Relaxed structures: I41md NbP(101) on F-43m GaSb(110)

5 cells of NbP(101) on 4 of GaSb(110), with [15-1] along [1-1-1]; the film is strained by +3.6% and +2.9% in the plane and −2.3% along its normal. The learned potential PET-MAD placed the film on the substrate, for up to three pairs of terminations. DFT then relaxed up to 6 Å on each side of the interface, with the rest of the substrate held and the rest of the film rigid, and the same atoms of each slab alone.

The strained slab of I41md NbP(101) alone (40 Nb and 40 P atoms), relaxed in r2SCAN+rVV10:
80
Lattice="8.6404 6.1097 0 -8.6404 6.1097 0 0 0 25.6" pbc="T T F"
P -5.185 4.813 7.005
P -1.729 4.813 7.005
P 1.727 4.813 7.005
P 5.183 4.813 7.005
P -0.001 10.922 7.005
Nb -6.913 6.535 7.502
Nb -3.456 6.535 7.502
Nb -0.001 6.536 7.502
Nb 3.455 6.535 7.502
Nb 6.912 6.535 7.502
Nb -3.457 3.45 8.229
Nb -0.001 3.451 8.229
Nb 3.455 3.45 8.229
Nb -1.729 9.56 8.229
Nb 1.727 9.56 8.229
P -0.001 1.077 9.195
P -5.185 7.187 9.195
P -1.729 7.187 9.195
P 1.727 7.187 9.196
P 5.183 7.187 9.195
P -5.185 3.881 10.053
P -1.729 3.881 10.053
P 1.727 3.881 10.053
P 5.183 3.881 10.053
P -0.001 9.991 10.053
Nb -6.914 5.761 10.5
Nb -3.457 5.761 10.5
Nb -0.001 5.761 10.501
Nb 3.455 5.761 10.5
Nb 6.911 5.761 10.5
Nb -3.457 2.454 11.318
Nb -0.001 2.454 11.318
Nb 3.455 2.454 11.318
Nb -1.729 8.564 11.318
Nb 1.727 8.564 11.318
P -0.003 0.111 12.346
P -5.187 6.22 12.346
P -1.731 6.22 12.346
P 1.726 6.22 12.346
P 5.182 6.22 12.346
P -1.73 2.924 13.167
P 1.726 2.924 13.167
P -3.458 9.034 13.167
P -0.002 9.034 13.167
P 3.454 9.034 13.167
Nb -3.457 4.789 13.623
Nb -0.001 4.789 13.623
Nb 3.455 4.789 13.623
Nb -1.729 10.899 13.623
Nb 1.727 10.899 13.623
Nb 0.001 1.528 14.461
Nb -5.184 7.638 14.461
Nb -1.728 7.638 14.461
Nb 1.729 7.638 14.461
Nb 5.185 7.638 14.461
P -5.187 5.251 15.416
P -1.731 5.251 15.416
P 1.726 5.251 15.416
P 5.182 5.251 15.416
P -0.002 11.361 15.416
P -1.728 1.994 16.358
P 1.729 1.994 16.358
P -3.456 8.103 16.358
P 0 8.103 16.358
P 3.457 8.103 16.358
Nb -3.456 3.915 16.795
Nb 0 3.915 16.795
Nb 3.457 3.915 16.795
Nb -1.728 10.025 16.795
Nb 1.729 10.025 16.795
Nb 0.002 0.481 17.404
Nb -5.182 6.59 17.404
Nb -1.726 6.59 17.404
Nb 1.73 6.59 17.404
Nb 5.186 6.59 17.404
P -5.192 4.505 18.58
P -1.736 4.505 18.58
P 1.72 4.505 18.58
P 5.176 4.505 18.58
P -0.008 10.614 18.58

The interface (44 Ga, 40 Nb, 40 P and 44 Sb atoms), relaxed in r2SCAN+rVV10:
168
Lattice="8.6404 6.1097 0 -8.6404 6.1097 0 0 0 48" pbc="T T F"
Sb -2.166 1.736 6.601
Sb 2.155 1.736 6.601
Sb -2.166 7.846 6.601
Sb 2.155 7.846 6.601
Ga -0.007 0.458 7.381
Ga -4.328 6.568 7.381
Ga -0.007 6.568 7.381
Ga 4.313 6.568 7.381
Ga -2.155 3.026 8.939
Ga 2.165 3.026 8.939
Ga -2.155 9.136 8.939
Ga 2.165 9.136 8.939
Sb -4.317 4.568 9.067
Sb 0.003 4.568 9.067
Sb 4.323 4.568 9.067
Sb 0.003 10.677 9.067
Ga 0.003 0.015 11.21
Sb -2.157 1.552 11.174
Sb 2.163 1.552 11.174
Ga -4.317 6.124 11.21
Ga 0.003 6.124 11.21
Ga 4.323 6.124 11.21
Sb -2.157 7.662 11.174
Sb 2.163 7.662 11.174
Ga -2.16 3.055 13.355
Ga 2.16 3.055 13.355
Sb -4.32 4.582 13.355
Sb 0 4.582 13.355
Sb 4.32 4.582 13.355
Ga -2.16 9.165 13.355
Ga 2.16 9.165 13.355
Sb 0 10.692 13.355
Ga 0 0 15.516
Sb -2.16 1.527 15.516
Sb 2.16 1.527 15.516
Ga -4.32 6.11 15.516
Ga 0 6.11 15.516
Ga 4.32 6.11 15.516
Sb -2.16 7.637 15.516
Sb 2.16 7.637 15.516
Ga -2.16 3.055 17.676
Ga 2.16 3.055 17.676
Sb -4.32 4.582 17.676
Sb 0 4.582 17.676
Sb 4.32 4.582 17.676
Ga -2.16 9.165 17.676
Ga 2.16 9.165 17.676
Sb 0 10.692 17.676
Ga 0 0 19.836
Sb -2.16 1.527 19.836
Sb 2.16 1.527 19.836
Ga -4.32 6.11 19.836
Ga 0 6.11 19.836
Ga 4.32 6.11 19.836
Sb -2.16 7.637 19.836
Sb 2.16 7.637 19.836
Ga -2.16 3.055 21.996
Ga 2.16 3.055 21.996
Sb -4.32 4.582 21.996
Sb 0 4.582 21.996
Sb 4.32 4.582 21.996
Ga -2.16 9.165 21.996
Ga 2.16 9.165 21.996
Sb 0 10.692 21.996
Ga 0.001 6.102 24.13
Ga -4.299 6.161 24.097
Ga 4.303 6.163 24.095
Sb -6.47 7.629 24.145
Sb 6.471 7.633 24.149
Ga 0 0.006 24.167
Sb -2.125 7.675 24.217
Sb 2.128 7.675 24.218
Sb 0.001 4.381 26.131
Sb -4.364 4.602 26.198
Sb 4.367 4.593 26.188
Ga -2.282 3.031 26.326
Ga 2.282 3.027 26.318
Ga -2.038 9.317 26.355
Ga 2.045 9.319 26.356
Sb 0.003 10.955 26.482
Ga 0.006 5.928 28.17
Ga -4.189 6.077 28.329
Ga 4.194 6.066 28.317
Sb -2.028 7.567 28.389
Sb 2.041 7.565 28.386
Sb -6.316 7.709 28.579
Sb 6.324 7.687 28.573
Ga 0.012 0.086 28.94
P -3.559 4.801 30.185
P 0.014 4.763 30.154
P 3.587 4.801 30.185
P -1.643 10.908 30.241
P 1.673 10.908 30.24
P -1.721 7.61 30.968
P 1.749 7.61 30.966
P 0.011 1.459 31.062
P -5.188 7.621 31.112
P 5.219 7.621 31.099
Nb -1.741 3.359 31.337
Nb 1.77 3.358 31.334
Nb -3.401 9.505 31.447
Nb 3.429 9.504 31.448
Nb 0.015 9.491 31.5
Nb -3.458 6.199 32.231
Nb 0.014 6.177 32.199
Nb 3.486 6.2 32.23
Nb -6.912 6.196 32.318
Nb 6.939 6.196 32.319
P 0.014 3.848 33.228
P -3.444 3.862 33.262
P 3.471 3.863 33.26
P -1.707 9.963 33.31
P 1.736 9.963 33.31
P 0.014 0.589 34.134
P -5.17 6.688 34.109
P -1.711 6.677 34.07
P 1.739 6.677 34.07
P 5.197 6.689 34.108
Nb -1.712 2.461 34.551
Nb 1.74 2.46 34.551
Nb 0.014 8.544 34.565
Nb -3.445 8.556 34.554
Nb 3.473 8.557 34.555
Nb -6.898 5.275 35.382
Nb -3.442 5.275 35.382
Nb 0.014 5.275 35.382
Nb 3.47 5.275 35.382
Nb 6.926 5.275 35.382
P -3.443 2.909 36.398
P 0.013 2.909 36.398
P 3.47 2.909 36.398
P -1.715 9.018 36.398
P 1.742 9.018 36.398
P -5.17 5.681 37.224
P -1.714 5.681 37.224
P 1.742 5.681 37.224
P 5.198 5.681 37.224
P 0.014 11.791 37.224
Nb -1.714 1.447 37.65
Nb 1.743 1.447 37.65
Nb -3.442 7.557 37.65
Nb 0.015 7.557 37.65
Nb 3.471 7.557 37.65
Nb -3.44 4.323 38.562
Nb 0.016 4.323 38.562
Nb 3.472 4.323 38.562
Nb -1.712 10.433 38.562
Nb 1.744 10.433 38.562
P 0.015 1.902 39.414
P -5.169 8.012 39.414
P -1.713 8.012 39.414
P 1.743 8.012 39.414
P 5.199 8.012 39.414
P -5.167 4.813 40.547
P -1.71 4.813 40.547
P 1.746 4.813 40.547
P 5.202 4.813 40.547
P 0.018 10.923 40.547
Nb -6.897 6.75 40.704
Nb -3.441 6.75 40.704
Nb 0.015 6.75 40.704
Nb 3.471 6.75 40.704
Nb 6.928 6.75 40.704
Nb -3.437 3.168 41.409
Nb 0.019 3.168 41.409
Nb 3.475 3.168 41.409
Nb -1.709 9.278 41.409
Nb 1.747 9.278 41.409

The strained slab of I41md NbP(101) alone (40 Nb and 40 P atoms), relaxed in r2SCAN+rVV10:
80
Lattice="8.6404 6.1097 0 -8.6404 6.1097 0 0 0 25.6" pbc="T T F"
P -3.44 4.87 7.22
P 0.016 4.87 7.221
P 3.473 4.87 7.22
P -1.712 10.98 7.22
P 1.744 10.98 7.22
P 0.016 1.609 8.02
P -5.168 7.719 8.019
P -1.712 7.719 8.02
P 1.744 7.719 8.02
P 5.201 7.719 8.019
Nb -1.712 3.448 8.402
Nb 1.744 3.448 8.402
Nb -3.44 9.558 8.402
Nb 0.016 9.558 8.402
Nb 3.472 9.558 8.402
Nb -6.896 6.299 9.16
Nb -3.44 6.299 9.16
Nb 0.017 6.299 9.16
Nb 3.473 6.299 9.16
Nb 6.929 6.299 9.16
P -3.44 3.921 10.264
P 0.016 3.921 10.264
P 3.473 3.921 10.264
P -1.712 10.031 10.264
P 1.744 10.031 10.264
P 0.016 0.616 11.088
P -5.168 6.726 11.088
P -1.712 6.726 11.088
P 1.745 6.726 11.088
P 5.201 6.726 11.088
Nb -1.712 2.501 11.55
Nb 1.745 2.501 11.55
Nb -3.44 8.611 11.55
Nb 0.017 8.611 11.55
Nb 3.473 8.611 11.55
Nb -6.896 5.328 12.376
Nb -3.44 5.328 12.376
Nb 0.016 5.328 12.376
Nb 3.473 5.328 12.376
Nb 6.929 5.328 12.376
P -3.44 2.962 13.392
P 0.016 2.962 13.392
P 3.472 2.962 13.392
P -1.712 9.071 13.392
P 1.744 9.071 13.392
P -5.168 5.734 14.218
P -1.712 5.734 14.218
P 1.744 5.734 14.218
P 5.201 5.734 14.218
P 0.016 11.844 14.218
Nb -1.711 1.5 14.644
Nb 1.745 1.5 14.644
Nb -3.439 7.61 14.644
Nb 0.017 7.61 14.644
Nb 3.473 7.61 14.644
Nb -3.438 4.376 15.557
Nb 0.019 4.376 15.557
Nb 3.475 4.376 15.557
Nb -1.709 10.486 15.557
Nb 1.747 10.486 15.557
P 0.018 1.955 16.408
P -5.167 8.065 16.408
P -1.71 8.065 16.408
P 1.746 8.065 16.408
P 5.202 8.065 16.408
P -5.164 4.866 17.542
P -1.708 4.866 17.542
P 1.748 4.866 17.542
P 5.204 4.866 17.542
P 0.02 10.976 17.542
Nb -6.895 6.803 17.699
Nb -3.438 6.803 17.699
Nb 0.018 6.803 17.699
Nb 3.474 6.803 17.699
Nb 6.93 6.803 17.699
Nb -3.434 3.221 18.403
Nb 0.022 3.221 18.403
Nb 3.478 3.221 18.403
Nb -1.706 9.331 18.403
Nb 1.75 9.331 18.403
